Relaxed crystal structures

C16H17O2N (P21), relaxed in r2SCAN+D4:
{"group": "P2_1", "cell": {"a": 9.477, "b": 6.805, "c": 10.079, "beta": 111.08}, "sites": [["C", "2a", -0.0005, 0, 0.0201], ["C", "2a", 0.0715, 0.3304, 0.4435], ["C", "2a", 0.0835, 0.5408, 0.2403], ["C", "2a", 0.1435, 0.3566, 0.3335], ["C", "2a", 0.1588, 0.0052, 0.0204], ["C", "2a", 0.1749, 0.2954, 0.5938], ["C", "2a", 0.2071, 0.6582, 0.354], ["C", "2a", 0.2714, 0.4929, 0.132], ["C", "2a", 0.2997, 0.4626, 0.388], ["C", "2a", 0.3181, 0.4218, 0.6417], ["C", "2a", 0.3322, 0.5058, 0.0251], ["C", "2a", 0.367, 0.4498, 0.2733], ["C", "2a", 0.4023, 0.4143, 0.5382], ["C", "2a", 0.4214, 0.92, 0.8066], ["C", "2a", 0.4852, 0.4694, 0.0568], ["C", "2a", 0.4812, 0.9126, 0.6991], ["H", "2a", 0.0328, 0.0834, 0.7834], ["H", "2a", 0.1112, 0.3143, 0.664], ["H", "2a", 0.1341, 0.2162, 0.2779], ["H", "2a", 0.1772, 0.8875, 0.9548], ["H", "2a", 0.1662, 0.7017, 0.4378], ["H", "2a", 0.1853, 0.1443, 0.9808], ["H", "2a", 0.2068, 0.1399, 0.598], ["H", "2a", 0.2352, 0.9845, 0.1294], ["H", "2a", 0.2561, 0.7839, 0.3194], ["H", "2a", 0.2603, 0.5424, 0.9181], ["H", "2a", 0.2878, 0.573, 0.6556], ["H", "2a", 0.3024, 0.8897, 0.7815], ["H", "2a", 0.3926, 0.37, 0.7459], ["H", "2a", 0.4074, 0.8788, 0.5915], ["H", "2a", 0.4486, 0.2666, 0.5398], ["H", "2a", 0.4694, 0.9809, 0.0272], ["H", "2a", 0.4989, 0.5147, 0.5743], ["O", "2a", 0.0237, 0.4731, 0.869], ["O", "2a", 0.0659, 0.8303, 0.5927], ["N", "2a", 0.1161, 0.5242, 0.1092]]}

(C16H17ONSe)(C16H17O2N) (P1), relaxed in r2SCAN+D4:
{"group": "P1", "cell": {"a": 9.707, "b": 7.466, "c": 10.457, "alpha": 99.5, "beta": 119.43, "gamma": 88.58}, "sites": [["C", "1a", 0.9995, 0, 0.0201], ["C", "1a", -0.1457, 0.5768, 0.9635], ["C", "1a", 0.0416, 0.3397, 0.4189], ["C", "1a", 0.8592, 0.8904, 0.5362], ["C", "1a", -0.0074, 0.5459, 0.2288], ["C", "1a", 0.8821, 0.0825, 0.7707], ["C", "1a", 0.0715, 0.3807, 0.3004], ["C", "1a", 0.8083, 0.9069, 0.6523], ["C", "1a", 0.152, -0.0126, 0.0153], ["C", "1a", 0.7037, 0.5901, 0.9721], ["C", "1a", 0.1792, 0.2721, 0.5425], ["C", "1a", 0.7315, 0.8531, 0.3752], ["C", "1a", 0.1388, 0.6643, 0.3559], ["C", "1a", 0.7401, 0.1798, 0.6655], ["C", "1a", 0.136, 0.5045, 0.0921], ["C", "1a", 0.7149, 1.0309, 0.8742], ["C", "1a", 0.2341, 0.4918, 0.3616], ["C", "1a", 0.6451, 0.9908, 0.6071], ["C", "1a", 0.3199, 0.4159, 0.6159], ["C", "1a", 0.5808, 0.9534, 0.3394], ["C", "1a", 0.1602, 0.4918, -0.0304], ["C", "1a", 0.6739, 0.0551, 0.9858], ["C", "1a", 0.2638, 0.4786, 0.2316], ["C", "1a", 0.5976, 0.9789, 0.7233], ["C", "1a", 0.3713, 0.451, 0.5055], ["C", "1a", 0.5184, 0.9364, 0.4457], ["C", "1a", 0.4021, 0.959, 0.8016], ["C", "1a", 0.4353, 0.4357, 0.1229], ["C", "1a", 0.309, 0.4574, -0.0139], ["C", "1a", 0.5173, 1.0191, 0.9486], ["C", "1a", 0.4432, 0.9412, 0.69], ["C", "1a", 0.4111, 0.4459, 0.2443], ["H", "1a", 0, 0.1339, 0.8022], ["H", "1a", 0.8778, 0.5736, 0.2175], ["H", "1a", 0.1496, 0.2355, 0.6229], ["H", "1a", 0.7828, 0.8798, 0.3072], ["H", "1a", 0.0542, 0.2515, 0.2259], ["H", "1a", 0.8267, 0.7792, 0.6951], ["H", "1a", 0.1352, 0.9017, 0.9129], ["H", "1a", 0.6727, 0.4639, -0.0051], ["H", "1a", 0.1226, 0.7002, 0.4527], ["H", "1a", 0.7668, 0.2226, 0.5849], ["H", "1a", 0.2008, 0.1212, 1.0222], ["H", "1a", 0.7124, 0.7017, 0.0576], ["H", "1a", 0.2136, 0.1487, 0.4947], ["H", "1a", 0.7011, 0.7058, 0.3495], ["H", "1a", 0.2351, 0.9278, 0.1103], ["H", "1a", 0.6107, 0.6165, 0.8649], ["H", "1a", 0.1728, 0.7842, 0.3286], ["H", "1a", 0.6969, 0.2924, 0.7134], ["H", "1a", 0.0634, 0.5096, 0.8629], ["H", "1a", 0.7633, 0.1009, 0.1004], ["H", "1a", 0.2872, 0.5416, 0.6617], ["H", "1a", 0.6034, 0.0969, 0.3415], ["H", "1a", 0.28, 0.9306, 0.7715], ["H", "1a", 0.5515, 0.4098, 0.1365], ["H", "1a", 0.4181, 0.3657, 0.7094], ["H", "1a", 0.4903, 0.8979, 0.2254], ["H", "1a", 0.3523, 0.8994, 0.5751], ["H", "1a", 0.5095, 0.4288, 0.3514], ["H", "1a", 0.4236, 0.3286, 0.4794], ["H", "1a", 0.4756, 0.7951, 0.4272], ["H", "1a", 0.4862, 1.0396, 0.036], ["H", "1a", 0.3253, 0.448, 0.89], ["H", "1a", 0.465, 0.5607, 0.5573], ["H", "1a", 0.4158, 0.0183, 0.4194], ["O", "1a", -0.1474, 0.5957, 0.8485], ["O", "1a", 0.9908, 0.9589, 0.1249], ["O", "1a", -0.0005, 0.8993, 0.5739], ["Se", "1a", 0.8576, 0.3711, 0.4149], ["N", "1a", -0.0112, 0.5376, 0.0862], ["N", "1a", 0.8724, 0.0611, 0.9029]]}

(C16H17ONSe)(C16H17O2N) (P1), relaxed in r2SCAN+D4:
{"group": "P1", "cell": {"a": 9.501, "b": 7.052, "c": 10.22, "alpha": 91.6, "beta": 108.85, "gamma": 90.6}, "sites": [["C", "1a", 0.9995, 0, 0.0201], ["C", "1a", 0.0521, 0.5156, 1.018], ["C", "1a", 0.0979, 0.3257, 0.4547], ["C", "1a", 0.9382, 0.8379, 0.5601], ["C", "1a", 0.1244, 0.5459, 0.269], ["C", "1a", 0.9245, 0.035, 0.7666], ["C", "1a", 0.1733, 0.3621, 0.3483], ["C", "1a", 0.8629, 0.8613, 0.6683], ["C", "1a", 0.1586, 0.0082, 0.0204], ["C", "1a", 0.8957, 0.5072, 1.0233], ["C", "1a", 0.1984, 0.2594, 0.5901], ["C", "1a", 0.8399, 0.8077, 0.4131], ["C", "1a", 0.2456, 0.6518, 0.3853], ["C", "1a", 0.8074, 0.1528, 0.6617], ["C", "1a", 0.3189, 0.5087, 0.1644], ["C", "1a", 0.7345, 0.9849, 0.8729], ["C", "1a", 0.3304, 0.4606, 0.4094], ["C", "1a", 0.7125, 0.9649, 0.6214], ["C", "1a", 0.3327, 0.395, 0.6507], ["C", "1a", 0.7017, 0.9311, 0.3725], ["C", "1a", 0.39, 0.5357, 0.0665], ["C", "1a", 0.6707, -0.0071, 0.9782], ["C", "1a", 0.4035, 0.4534, 0.2988], ["C", "1a", 0.6429, 0.9476, 0.7343], ["C", "1a", 0.4246, 0.4088, 0.5535], ["C", "1a", 0.6146, 0.9206, 0.4743], ["C", "1a", 0.4293, 0.9131, 0.8134], ["C", "1a", 0.6196, 0.423, 0.2235], ["C", "1a", 0.5391, 0.4913, 0.096], ["C", "1a", 0.5189, 0.9577, 0.9475], ["C", "1a", 0.4924, 0.9102, 0.7079], ["C", "1a", 0.5518, 0.4096, 0.3252], ["H", "1a", 0.0405, 0.0736, 0.7895], ["H", "1a", 1.0114, 0.5912, 0.2481], ["H", "1a", 0.1352, 0.2424, 0.661], ["H", "1a", 0.906, 0.8278, 0.3446], ["H", "1a", 0.1649, 0.2305, 0.2865], ["H", "1a", 0.8663, 0.7241, 0.7168], ["H", "1a", 0.1785, 0.8969, 0.9525], ["H", "1a", 0.8821, 0.3955, 0.0907], ["H", "1a", 0.2006, 0.6908, 0.4676], ["H", "1a", 0.8517, 0.1985, 0.5814], ["H", "1a", 0.1879, 0.1444, 0.9869], ["H", "1a", 0.8651, 0.6417, 0.0617], ["H", "1a", 0.238, 0.1192, 0.5712], ["H", "1a", 0.8052, 0.6577, 0.4037], ["H", "1a", 0.2292, 0.9861, 0.1259], ["H", "1a", 0.82, 0.4779, 0.9196], ["H", "1a", 0.3004, 0.7738, 0.3582], ["H", "1a", 0.7604, 0.2728, 0.7013], ["H", "1a", 0.3297, 0.589, 0.9669], ["H", "1a", 0.7394, 0.026, 0.083], ["H", "1a", 0.2943, 0.5346, 0.6717], ["H", "1a", 0.7355, 0.0776, 0.3647], ["H", "1a", 0.3113, 0.8835, 0.7886], ["H", "1a", 0.7352, 0.386, 0.2472], ["H", "1a", 0.401, 0.3427, 0.7503], ["H", "1a", 0.6299, 0.8849, 0.2695], ["H", "1a", 0.4223, 0.8796, 0.6025], ["H", "1a", 0.617, 0.3668, 0.4276], ["H", "1a", 0.4754, 0.2713, 0.5486], ["H", "1a", 0.5677, 0.7769, 0.4689], ["H", "1a", 0.4716, 0.9655, 0.0307], ["H", "1a", 0.5909, 0.5121, 1.0173], ["H", "1a", 0.516, 0.5122, 0.5951], ["H", "1a", 0.5204, 0.0163, 0.443], ["Se", "1a", 0.0722, 0.4943, 0.8471], ["O", "1a", 0.9731, 0.9771, 0.1287], ["O", "1a", 0.0736, 0.8353, 0.5944], ["O", "1a", 0.9649, 0.3481, 0.4289], ["N", "1a", 0.1631, 0.5353, 0.14], ["N", "1a", 0.8887, 0.0165, 0.8948]]}

(C16H17ONTe)(C16H17O2N) (P1), relaxed in r2SCAN+D4:
{"group": "P1", "cell": {"a": 9.499, "b": 7.479, "c": 10.248, "alpha": 91.64, "beta": 109.63, "gamma": 90.02}, "sites": [["C", "1a", 0.9995, 0, 0.0201], ["C", "1a", 0.0532, 0.5314, 0.0367], ["C", "1a", 0.1053, 0.3234, 0.4651], ["C", "1a", 0.9356, 0.853, 0.5569], ["C", "1a", 0.1287, 0.5467, 0.2888], ["C", "1a", 0.9214, 0.0328, 0.7657], ["C", "1a", 0.1772, 0.3659, 0.3585], ["C", "1a", 0.8618, 0.8705, 0.6656], ["C", "1a", 0.1588, 0.0069, 0.021], ["C", "1a", 0.8965, 0.5379, 0.0405], ["C", "1a", 0.2089, 0.2437, 0.5939], ["C", "1a", 0.8351, 0.824, 0.4096], ["C", "1a", 0.2532, 0.6354, 0.4095], ["C", "1a", 0.8007, 0.1439, 0.6614], ["C", "1a", 0.3212, 0.5225, 0.1823], ["C", "1a", 0.7332, 0.9791, 0.8711], ["C", "1a", 0.3366, 0.4533, 0.4234], ["C", "1a", 0.7086, 0.9656, 0.6192], ["C", "1a", 0.3457, 0.366, 0.6613], ["C", "1a", 0.6948, 0.9397, 0.3698], ["C", "1a", 0.3902, 0.5632, 0.0867], ["C", "1a", 0.6701, 0.9824, 0.9761], ["C", "1a", 0.4077, 0.4575, 0.3127], ["C", "1a", 0.6407, 0.9442, 0.7319], ["C", "1a", 0.4342, 0.3914, 0.5637], ["C", "1a", 0.6093, 0.9251, 0.4715], ["C", "1a", 0.4287, 0.9015, 0.8099], ["C", "1a", 0.6221, 0.4433, 0.2354], ["C", "1a", 0.5398, 0.522, 0.1129], ["C", "1a", 0.5187, 0.9441, 0.9445], ["C", "1a", 0.4909, 0.9038, 0.7047], ["C", "1a", 0.5566, 0.4168, 0.3363], ["H", "1a", 0.0371, 0.0717, 0.7896], ["H", "1a", 0.0158, 0.5909, 0.2707], ["H", "1a", 0.1487, 0.217, 0.6649], ["H", "1a", 0.8998, 0.8437, 0.3409], ["H", "1a", 0.1663, 0.2471, 0.2906], ["H", "1a", 0.8677, 0.7396, 0.7126], ["H", "1a", 0.178, 0.9066, 0.9496], ["H", "1a", 0.876, 0.4289, 0.1012], ["H", "1a", 0.211, 0.6651, 0.4942], ["H", "1a", 0.8436, 0.1901, 0.5818], ["H", "1a", 0.1879, 0.1379, 0.9922], ["H", "1a", 0.8751, 0.6645, 0.0865], ["H", "1a", 0.2465, 0.1149, 0.5648], ["H", "1a", 0.8013, 0.6825, 0.4003], ["H", "1a", 0.2304, 0.9801, 0.1261], ["H", "1a", 0.8179, 0.5242, 0.9357], ["H", "1a", 0.3081, 0.753, 0.3877], ["H", "1a", 0.7525, 0.255, 0.7023], ["H", "1a", 0.3285, 0.6255, 0.9913], ["H", "1a", 0.7392, 0.0145, 0.0812], ["H", "1a", 0.3094, 0.4946, 0.6916], ["H", "1a", 0.7266, 0.0788, 0.3635], ["H", "1a", 0.3109, 0.8703, 0.7843], ["H", "1a", 0.7381, 0.4081, 0.2567], ["H", "1a", 0.416, 0.3061, 0.7568], ["H", "1a", 0.6221, 0.8979, 0.2661], ["H", "1a", 0.4202, 0.8754, 0.599], ["H", "1a", 0.624, 0.3668, 0.4357], ["H", "1a", 0.4848, 0.2638, 0.5507], ["H", "1a", 0.5656, 0.7883, 0.465], ["H", "1a", 0.4719, 0.9483, 0.0275], ["H", "1a", 0.5904, 0.5536, 0.0361], ["H", "1a", 0.5262, 0.4869, 0.6095], ["H", "1a", 0.5125, 0.0134, 0.4408], ["Te", "1a", 0.0686, 0.4874, 0.8438], ["O", "1a", 0.9745, 0.982, 0.1291], ["O", "1a", 0.0715, 0.8543, 0.5905], ["O", "1a", 0.974, 0.3538, 0.4455], ["N", "1a", 0.1649, 0.5469, 0.159], ["N", "1a", 0.8871, 0.0121, 0.8937]]}

LiC32O4N2H33 (P1), relaxed in r2SCAN+D4:
{"group": "P1", "cell": {"a": 9.422, "b": 7.189, "c": 9.812, "alpha": 89.1, "beta": 113.02, "gamma": 85.94}, "sites": [["C", "1a", 0.9995, 0, 0.0201], ["C", "1a", -0.0135, 0.4867, 0.9558], ["C", "1a", 0.0722, 0.3314, 0.4268], ["C", "1a", 0.909, 0.8141, 0.5367], ["C", "1a", 0.0719, 0.5541, 0.2189], ["C", "1a", 0.9113, 0.0195, 0.7473], ["C", "1a", 0.1413, 0.3717, 0.3159], ["C", "1a", 0.8567, 0.8425, 0.6613], ["C", "1a", 0.1612, 0.0101, 0.0271], ["C", "1a", 0.8251, 0.4946, 0.9538], ["C", "1a", 0.1514, 0.362, 0.5721], ["C", "1a", 0.7992, 0.7184, 0.4097], ["C", "1a", 0.1963, 0.6565, 0.337], ["C", "1a", 0.7783, 0.1316, 0.6213], ["C", "1a", 0.2623, 0.4999, 0.1114], ["C", "1a", 0.7232, 0.9955, 0.8595], ["C", "1a", 0.296, 0.4661, 0.3757], ["C", "1a", 0.6898, 0.9508, 0.5966], ["C", "1a", 0.3087, 0.4345, 0.6345], ["C", "1a", 0.6565, 0.8602, 0.3375], ["C", "1a", 0.3207, 0.5101, 0.0015], ["C", "1a", 0.6616, 0.0259, 0.9662], ["C", "1a", 0.3634, 0.4527, 0.26], ["C", "1a", 0.6254, 0.9502, 0.7153], ["C", "1a", 0.3989, 0.4124, 0.5347], ["C", "1a", 0.5786, 0.8997, 0.445], ["C", "1a", 0.4113, 0.9499, 0.7936], ["C", "1a", 0.5771, 0.4103, 0.1813], ["C", "1a", 0.478, 0.4666, 0.0377], ["C", "1a", 0.5064, 1.0025, 0.9326], ["C", "1a", 0.4713, 0.9263, 0.6856], ["C", "1a", 0.5185, 0.4053, 0.2914], ["H", "1a", 0.0272, 0.0571, 0.7702], ["H", "1a", 0.9516, 0.6007, 0.1901], ["H", "1a", 0.0978, 0.3336, 0.6492], ["H", "1a", 0.852, 0.6788, 0.3325], ["H", "1a", 0.1393, 0.2493, 0.2505], ["H", "1a", 0.8689, 0.7096, 0.7218], ["H", "1a", 0.1944, 0.8925, 0.9736], ["H", "1a", 0.8197, 0.3971, 0.0378], ["H", "1a", 0.1577, 0.6947, 0.4245], ["H", "1a", 0.8171, 0.166, 0.5333], ["H", "1a", 0.1727, 0.1391, 0.9735], ["H", "1a", 0.7853, 0.6332, -0.025], ["Li", "1a", -0.013, 0.0214, 0.3302], ["H", "1a", 0.7654, 0.5919, 0.4476], ["H", "1a", 0.2397, 1.0042, 0.143], ["H", "1a", 0.7479, 0.4557, 0.8448], ["H", "1a", 0.2422, 0.7738, 0.3009], ["H", "1a", 0.7254, 0.2556, 0.6507], ["H", "1a", 0.2442, 0.5492, 0.8886], ["H", "1a", 0.7327, 0.0711, 0.0737], ["H", "1a", 0.3013, 0.5826, 0.6602], ["H", "1a", 0.6916, -0.0103, 0.3043], ["H", "1a", 0.2899, 0.9332, 0.7654], ["H", "1a", 0.6998, 0.3736, 0.2118], ["H", "1a", 0.3776, 0.3609, 0.741], ["H", "1a", 0.5761, 0.8029, 0.237], ["H", "1a", 0.3947, 0.8929, 0.5754], ["H", "1a", 0.5957, 0.3656, 0.4043], ["H", "1a", 0.4431, 0.2662, 0.5412], ["H", "1a", 0.5257, 0.7736, 0.4579], ["H", "1a", 0.461, 1.0299, 0.0166], ["H", "1a", 0.5217, 0.4763, 0.9512], ["H", "1a", 0.4994, 0.4952, 0.5747], ["H", "1a", 0.4848, 0.0105, 0.3982], ["O", "1a", 0.0107, 0.4348, 0.8477], ["O", "1a", 0.9774, 0.9798, 0.1358], ["O", "1a", 0.0193, 0.8878, 0.5291], ["O", "1a", 0.9365, 0.2618, 0.3674], ["N", "1a", 0.1024, 0.5384, 0.0834], ["N", "1a", 0.881, 0.014, 0.8839]]}

LiC32O4N2H33 (P1), relaxed in r2SCAN+D4:
{"group": "P1", "cell": {"a": 9.438, "b": 7.297, "c": 9.593, "alpha": 91.23, "beta": 113.3, "gamma": 91.62}, "sites": [["C", "1a", 0.9995, 0, 0.0201], ["C", "1a", -0.0088, 0.5102, 0.9488], ["C", "1a", 0.1, 0.3504, 0.4578], ["C", "1a", 0.9097, 0.8168, 0.5405], ["C", "1a", 0.091, 0.5438, 0.2313], ["C", "1a", 0.9135, 0.0503, 0.7468], ["C", "1a", 0.1491, 0.3704, 0.3249], ["C", "1a", 0.8413, 0.8698, 0.6509], ["C", "1a", 0.1627, 0.0155, 0.0289], ["C", "1a", 0.8317, 0.5201, 0.9477], ["C", "1a", 0.2116, 0.3442, 0.6021], ["C", "1a", 0.8198, 0.8302, 0.3737], ["C", "1a", 0.2295, 0.6486, 0.3524], ["C", "1a", 0.7904, 0.1536, 0.622], ["C", "1a", 0.269, 0.5073, 0.1042], ["C", "1a", 0.7232, 1.0177, 0.8562], ["C", "1a", 0.314, 0.4622, 0.3752], ["C", "1a", 0.6885, 0.973, 0.5866], ["C", "1a", 0.3757, 0.4128, 0.6522], ["C", "1a", 0.6704, 0.9342, 0.3205], ["C", "1a", 0.3261, 0.543, -0.0067], ["C", "1a", 0.6653, 0.0425, 0.9678], ["C", "1a", 0.3703, 0.4545, 0.2489], ["C", "1a", 0.6213, 0.9722, 0.7051], ["C", "1a", 0.4333, 0.4084, 0.5257], ["C", "1a", 0.584, 0.9194, 0.425], ["C", "1a", 0.4079, 0.9623, 0.7841], ["C", "1a", 0.5776, 0.4472, 0.1606], ["C", "1a", 0.4806, 0.515, 0.0234], ["C", "1a", 0.5077, 1.0153, 0.9305], ["C", "1a", 0.4653, 0.9436, 0.6718], ["C", "1a", 0.5221, 0.4201, 0.2731], ["H", "1a", 0.0338, 0.0858, 0.7739], ["H", "1a", 0.9765, 0.5892, 0.2102], ["Li", "1a", 0.0126, 0.482, 0.62], ["H", "1a", 0.8978, 0.8804, 0.3226], ["H", "1a", 0.1246, 0.2395, 0.2608], ["H", "1a", 0.8454, 0.7505, 0.7191], ["H", "1a", 0.1828, 0.9079, 0.9585], ["H", "1a", 0.8102, 0.4119, 0.0145], ["H", "1a", 0.2005, 0.6855, 0.4481], ["H", "1a", 0.8322, 0.1856, 0.5339], ["H", "1a", 0.1903, 0.1475, 0.9925], ["H", "1a", 0.8153, 0.6515, -0.0053], ["H", "1a", 0.1768, 0.3023, 0.6929], ["H", "1a", 0.7943, 0.6853, 0.3351], ["H", "1a", 0.2397, 0.9975, 0.1463], ["H", "1a", 0.7483, 0.502, 0.831], ["H", "1a", 0.279, 0.7658, 0.3168], ["H", "1a", 0.746, 0.2749, 0.6561], ["H", "1a", 0.2522, 0.594, 0.8851], ["H", "1a", 0.7422, 0.083, 0.0822], ["H", "1a", 0.3876, 0.5551, 0.697], ["H", "1a", 0.6962, 0.0785, 0.3087], ["H", "1a", 0.2855, 0.9395, 0.7546], ["H", "1a", 0.697, 0.4191, 0.1846], ["H", "1a", 0.4518, 0.3335, 0.7459], ["H", "1a", 0.5958, 0.88, 0.2078], ["H", "1a", 0.3867, 0.9102, 0.5562], ["H", "1a", 0.6005, 0.376, 0.3827], ["H", "1a", 0.4655, 0.2688, 0.5108], ["H", "1a", 0.5398, 0.7782, 0.4214], ["H", "1a", 0.4638, 1.0385, 0.0175], ["H", "1a", 0.5236, 0.5471, 0.9376], ["H", "1a", 0.5381, 0.4965, 0.5575], ["H", "1a", 0.4839, 0.0059, 0.3839], ["O", "1a", 0.0079, 0.4844, 0.8277], ["O", "1a", 0.9737, 0.9502, 0.129], ["O", "1a", 0.0362, 0.746, 0.5897], ["O", "1a", 0.9526, 0.3407, 0.4275], ["N", "1a", 0.1129, 0.5299, 0.0858], ["N", "1a", 0.8828, 0.0445, 0.8846]]}

LiC32O4N2H33 (P1), relaxed in r2SCAN+D4:
{"group": "P1", "cell": {"a": 9.451, "b": 6.799, "c": 10.14, "alpha": 91.7, "beta": 109.72, "gamma": 91.4}, "sites": [["C", "1a", 0.9995, 0, 0.0201], ["C", "1a", 0.0211, 0.5145, 0.9979], ["C", "1a", 0.0829, 0.3271, 0.4513], ["C", "1a", 0.926, 0.8213, 0.5606], ["C", "1a", 0.0988, 0.5376, 0.2544], ["C", "1a", 0.9239, 0.0493, 0.7647], ["C", "1a", 0.1544, 0.3544, 0.3404], ["C", "1a", 0.8591, 0.8825, 0.6557], ["C", "1a", 0.1599, 0.0079, 0.021], ["C", "1a", 0.8613, 0.5164, 0.9955], ["C", "1a", 0.1872, 0.2723, 0.5918], ["C", "1a", 0.8323, 0.7989, 0.407], ["C", "1a", 0.2226, 0.6577, 0.3687], ["C", "1a", 0.8044, 0.1778, 0.6638], ["C", "1a", 0.2886, 0.4938, 0.1437], ["C", "1a", 0.7316, 0.9866, 0.8683], ["C", "1a", 0.312, 0.4638, 0.396], ["C", "1a", 0.7082, 0.9809, 0.6131], ["C", "1a", 0.3279, 0.4094, 0.6453], ["C", "1a", 0.7002, 0.9369, 0.364], ["C", "1a", 0.3518, 0.5041, 0.0379], ["C", "1a", 0.6677, -0.0121, 0.9739], ["C", "1a", 0.3802, 0.4509, 0.2813], ["C", "1a", 0.6384, 0.954, 0.7261], ["C", "1a", 0.4131, 0.4168, 0.5417], ["C", "1a", 0.609, 0.9354, 0.463], ["C", "1a", 0.4223, 0.9137, 0.8026], ["C", "1a", 0.5911, 0.4122, 0.1989], ["C", "1a", 0.5022, 0.4625, 0.0663], ["C", "1a", 0.5137, 0.9518, 0.9402], ["C", "1a", 0.4858, 0.9166, 0.697], ["C", "1a", 0.5298, 0.41, 0.3059], ["H", "1a", 0.0412, 0.0933, 0.7913], ["H", "1a", 0.9837, 0.5776, 0.2335], ["H", "1a", 0.1261, 0.2693, 0.6657], ["H", "1a", 0.9077, 0.8297, 0.3481], ["H", "1a", 0.1444, 0.2129, 0.2828], ["Li", "1a", 0.9967, 0.6111, 0.7151], ["H", "1a", 0.1776, 0.8945, 0.9503], ["H", "1a", 0.835, 0.3883, 0.0467], ["H", "1a", 0.1802, 0.6989, 0.453], ["H", "1a", 0.8469, 0.2323, 0.5839], ["H", "1a", 0.1927, 0.1492, 0.9898], ["H", "1a", 0.8391, 0.6486, 0.0477], ["H", "1a", 0.2202, 0.1209, 0.5799], ["H", "1a", 0.7933, 0.6455, 0.381], ["H", "1a", 0.2325, 0.9824, 0.1273], ["H", "1a", 0.7884, 0.512, 0.8865], ["H", "1a", 0.2739, 0.7846, 0.3367], ["H", "1a", 0.7563, 0.2949, 0.7099], ["H", "1a", 0.285, 0.5428, 0.934], ["H", "1a", 0.738, 0.0162, 0.0814], ["H", "1a", 0.2947, 0.5568, 0.6656], ["H", "1a", 0.7438, 0.0862, 0.3608], ["H", "1a", 0.3022, 0.8846, 0.7746], ["H", "1a", 0.708, 0.378, 0.2218], ["H", "1a", 0.4015, 0.357, 0.745], ["H", "1a", 0.6262, 0.8956, 0.2577], ["H", "1a", 0.4139, 0.8908, 0.5889], ["H", "1a", 0.601, 0.3777, 0.4109], ["H", "1a", 0.4618, 0.2734, 0.5374], ["H", "1a", 0.5573, 0.7881, 0.4578], ["H", "1a", 0.4666, 0.9542, 0.0239], ["H", "1a", 0.5486, 0.4707, 0.9824], ["H", "1a", 0.5073, 0.5244, 0.58], ["H", "1a", 0.5164, 0.0363, 0.4275], ["O", "1a", 0.0475, 0.5011, 0.8859], ["O", "1a", 0.9743, 0.9711, 0.1295], ["O", "1a", 0.0654, 0.7701, 0.6018], ["O", "1a", 0.9486, 0.3461, 0.4249], ["N", "1a", 0.1336, 0.5238, 0.1237], ["N", "1a", 0.8878, 0.0219, 0.8938]]}

C32H34BO4N (P1), relaxed in r2SCAN+D4:
{"group": "P1", "cell": {"a": 9.583, "b": 7.027, "c": 10.848, "alpha": 90.94, "beta": 117.6, "gamma": 91.79}, "sites": [["C", "1a", 0.9995, 0, 0.0201], ["C", "1a", 0.8468, 0.6036, 1.0035], ["C", "1a", 0.0072, 0.4329, 0.4666], ["C", "1a", 0.8692, 0.9492, 0.574], ["C", "1a", -0.0089, 0.6746, 0.2874], ["C", "1a", 0.8931, 0.1274, 0.7895], ["C", "1a", 0.0573, 0.4847, 0.3578], ["C", "1a", 0.813, 0.9605, 0.6821], ["C", "1a", 0.1613, 0.0292, 0.034], ["C", "1a", 0.7104, 0.5066, 1.0135], ["C", "1a", 0.1342, 0.3811, 0.6068], ["C", "1a", 0.7446, 0.9219, 0.4258], ["C", "1a", 0.1436, 0.7742, 0.4021], ["C", "1a", 0.7612, 0.2525, 0.6911], ["C", "1a", 0.1635, 0.609, 0.1645], ["C", "1a", 0.7167, 1.0445, 0.8875], ["C", "1a", 0.2263, 0.5822, 0.4153], ["C", "1a", 0.6562, 1.0645, 0.638], ["C", "1a", 0.2809, 0.5146, 0.6614], ["C", "1a", 0.6063, 1.0519, 0.3891], ["C", "1a", 0.2038, 0.5818, 0.0573], ["C", "1a", 0.6731, 0.0343, 0.993], ["C", "1a", 0.276, 0.567, 0.3014], ["C", "1a", 0.6019, 1.0336, 0.7467], ["C", "1a", 0.3478, 0.525, 0.5585], ["C", "1a", 0.5338, 1.0332, 0.4875], ["C", "1a", 0.4003, 0.9992, 0.8211], ["C", "1a", 0.4651, 0.4957, 0.2188], ["C", "1a", 0.3531, 0.5269, 0.0832], ["C", "1a", 0.5147, 1.0114, 0.9591], ["C", "1a", 0.4448, 1.0108, 0.716], ["C", "1a", 0.4255, 0.5128, 0.3269], ["H", "1a", 0.0141, 0.1708, 0.8191], ["H", "1a", 0.8796, 0.7112, 0.2838], ["H", "1a", 0.0843, 0.3734, 0.6789], ["H", "1a", 0.7994, 0.9424, 0.3583], ["H", "1a", 0.0343, 0.357, 0.2901], ["H", "1a", 0.8203, 0.8194, 0.7253], ["H", "1a", 0.1722, 0.958, 0.949], ["H", "1a", 0.7496, 0.412, 0.1009], ["H", "1a", 0.1327, 0.8105, 0.4951], ["H", "1a", 0.7942, 0.3073, 0.614], ["H", "1a", 0.1901, 0.181, 1.0345], ["H", "1a", 0.648, 0.6192, 1.0359], ["H", "1a", 0.166, 0.2364, 0.5935], ["H", "1a", 0.702, 0.7723, 0.4125], ["H", "1a", 0.2438, 0.9702, 0.1315], ["H", "1a", 0.6294, 0.4314, 0.9167], ["H", "1a", 0.1921, 0.8975, 0.3724], ["H", "1a", 0.7234, 0.3674, 0.7355], ["H", "1a", 0.1164, 0.6067, 0.9513], ["H", "1a", 0.7614, 0.0462, 0.1005], ["H", "1a", 0.2522, 0.6562, 0.6834], ["H", "1a", 0.6471, 0.1989, 0.3903], ["H", "1a", 0.2764, 0.9818, 0.7929], ["H", "1a", 0.5832, 0.4573, 0.2417], ["H", "1a", 0.3699, 0.4635, 0.7603], ["H", "1a", 0.5164, 1.0169, 0.2828], ["H", "1a", 0.3552, 1.0016, 0.6084], ["H", "1a", 0.5137, 0.4844, 0.4317], ["H", "1a", 0.3898, 0.3845, 0.5503], ["H", "1a", 0.479, 0.8901, 0.4742], ["H", "1a", 0.4819, 1.0041, 0.042], ["H", "1a", 0.3819, 0.5095, 0.9981], ["H", "1a", 0.4511, 0.6237, 0.5998], ["H", "1a", 0.4395, 0.1333, 0.4592], ["O", "1a", 0.8376, 0.6299, 0.8881], ["O", "1a", 0.9797, 0.914, 0.1129], ["O", "1a", 0.0099, 0.9563, 0.6095], ["O", "1a", 0.8684, 0.4284, 0.439], ["B", "1a", -0.0018, 0.6866, 0.1439], ["N", "1a", 0.8766, 0.0754, 0.9137]]}
